Relaxed structures: Fm-3m ScSe(100) on Fm-3m LiCl(100)

4 cells of ScSe(100) on 5 of LiCl(100), with [01-1] along [01-3]; the film is strained by +4.2% and +4.2% in the plane and −1.1% along its normal. The learned potential PET-MAD placed the film on the substrate, for up to three pairs of terminations. DFT then relaxed up to 6 Å on each side of the interface, with the rest of the substrate held and the rest of the film rigid, and the same atoms of each slab alone.

The interface (40 Cl, 40 Li, 20 Sc and 20 Se atoms), relaxed in r2SCAN+rVV10:
120
Lattice="3.5939 7.1879 0 -7.1879 3.5939 0 0 0 46.08" pbc="T T F"
Cl -3.591 3.591 7.088
Cl 0.003 3.591 7.088
Cl -3.591 7.185 7.088
Cl 0.003 7.185 7.088
Cl -3.591 10.779 7.088
Li -1.794 1.8 7.264
Li -5.388 5.394 7.264
Li -1.794 5.394 7.264
Li 1.8 5.394 7.264
Li -1.794 8.988 7.264
Li -7.179 3.6 9.629
Li -3.585 3.6 9.629
Li 0.009 3.6 9.629
Li -3.585 7.194 9.629
Li 0.009 7.194 9.629
Cl -1.797 1.794 9.695
Cl -5.391 5.388 9.695
Cl -1.797 5.388 9.695
Cl 1.797 5.388 9.695
Cl -1.797 8.982 9.695
Cl 0 0 12.214
Li -1.797 1.797 12.214
Cl -3.594 3.594 12.214
Cl 0 3.594 12.214
Li -5.391 5.391 12.214
Li -1.797 5.391 12.214
Li 1.797 5.391 12.214
Cl -3.594 7.188 12.214
Cl 0 7.188 12.214
Li -1.797 8.985 12.214
Li 0 0 14.755
Cl -1.797 1.797 14.755
Li -3.594 3.594 14.755
Li 0 3.594 14.755
Cl -5.391 5.391 14.755
Cl -1.797 5.391 14.755
Cl 1.797 5.391 14.755
Li -3.594 7.188 14.755
Li 0 7.188 14.755
Cl -1.797 8.985 14.755
Cl 0 0 17.296
Li -1.797 1.797 17.296
Cl -3.594 3.594 17.296
Cl 0 3.594 17.296
Li -5.391 5.391 17.296
Li -1.797 5.391 17.296
Li 1.797 5.391 17.296
Cl -3.594 7.188 17.296
Cl 0 7.188 17.296
Li -1.797 8.985 17.296
Li 0 0 19.838
Cl -1.797 1.797 19.838
Li -3.594 3.594 19.838
Li 0 3.594 19.838
Cl -5.391 5.391 19.838
Cl -1.797 5.391 19.838
Cl 1.797 5.391 19.838
Li -3.594 7.188 19.838
Li 0 7.188 19.838
Cl -1.797 8.985 19.838
Li -1.855 1.79 22.319
Li -1.771 5.343 22.33
Li -5.337 5.417 22.323
Li 1.774 5.384 22.283
Li -1.802 9.036 22.319
Cl 0.009 0.086 22.407
Cl -0.009 3.517 22.387
Cl -3.509 7.184 22.399
Cl -0.074 7.201 22.389
Cl -3.594 3.599 22.502
Cl 1.791 5.381 24.587
Li 3.004 7.285 25.202
Li -3.481 7.799 25.276
Li 0.622 3.485 25.392
Li -0.086 6.578 25.399
Cl -2.515 1.382 25.455
Li -3.578 3.593 25.527
Cl -1.369 4.645 25.464
Cl -4.622 5.811 25.465
Cl -2.204 9.735 25.458
Se 0.024 1.82 27.927
Se 1.807 5.402 27.932
Se -1.771 7.205 27.925
Se -3.581 3.603 28.123
Sc -0.884 4.537 28.199
Sc -4.501 6.312 28.194
Sc 0.971 8.095 28.194
Sc -2.703 9.867 28.188
Sc 0.019 1.816 30.681
Sc 1.818 5.408 30.659
Sc -1.776 7.203 30.681
Sc -3.571 3.612 30.79
Se -0.875 4.511 30.797
Se -4.473 6.31 30.794
Se 0.92 8.1 30.794
Se -2.678 9.899 30.791
Se 0.02 1.815 33.451
Se -3.574 3.612 33.451
Sc -0.879 4.511 33.451
Se 1.817 5.409 33.451
Sc -4.472 6.308 33.451
Se -1.777 7.206 33.451
Sc 0.918 8.105 33.451
Sc -2.675 9.902 33.451
Se -0.879 4.505 36.083
Se -4.473 6.302 36.083
Se 0.918 8.099 36.083
Se -2.676 9.896 36.083
Sc 0.022 1.811 36.188
Sc -3.572 3.608 36.188
Sc 1.819 5.405 36.188
Sc -1.775 7.202 36.188
Sc -0.882 4.505 38.631
Sc -4.476 6.302 38.631
Sc 0.915 8.099 38.631
Sc -2.679 9.896 38.631
Se 0.019 1.809 38.936
Se -3.575 3.606 38.936
Se 1.816 5.403 38.936
Se -1.778 7.2 38.936

The strained slab of Fm-3m ScSe(100) alone (20 Sc and 20 Se atoms), relaxed in r2SCAN+rVV10:
40
Lattice="3.5939 7.1879 0 -7.1879 3.5939 0 0 0 24" pbc="T T F"
Se 0.044 1.831 6.469
Se -3.55 3.629 6.47
Se 1.841 5.426 6.468
Se -1.753 7.222 6.468
Sc -0.854 4.528 6.819
Sc -4.45 6.327 6.819
Sc 0.941 8.121 6.82
Sc -2.652 9.915 6.819
Sc 0.041 1.836 9.233
Sc -3.546 3.625 9.234
Sc 1.842 5.429 9.232
Sc -1.749 7.228 9.232
Se -0.854 4.531 9.368
Se -4.447 6.325 9.367
Se 0.944 8.122 9.368
Se -2.65 9.922 9.368
Se 0.047 1.844 12.007
Se -3.547 3.64 12.007
Sc -0.851 4.539 12.007
Se 1.844 5.437 12.007
Sc -4.445 6.336 12.007
Se -1.75 7.234 12.007
Sc 0.946 8.133 12.007
Sc -2.648 9.93 12.007
Se -0.852 4.534 14.638
Se -4.446 6.331 14.638
Se 0.945 8.127 14.638
Se -2.649 9.925 14.638
Sc 0.049 1.84 14.743
Sc -3.544 3.636 14.743
Sc 1.846 5.433 14.743
Sc -1.747 7.231 14.743
Sc -0.855 4.533 17.187
Sc -4.449 6.33 17.187
Sc 0.942 8.127 17.187
Sc -2.652 9.924 17.187
Se 0.046 1.837 17.492
Se -3.548 3.634 17.492
Se 1.843 5.431 17.492
Se -1.751 7.228 17.492
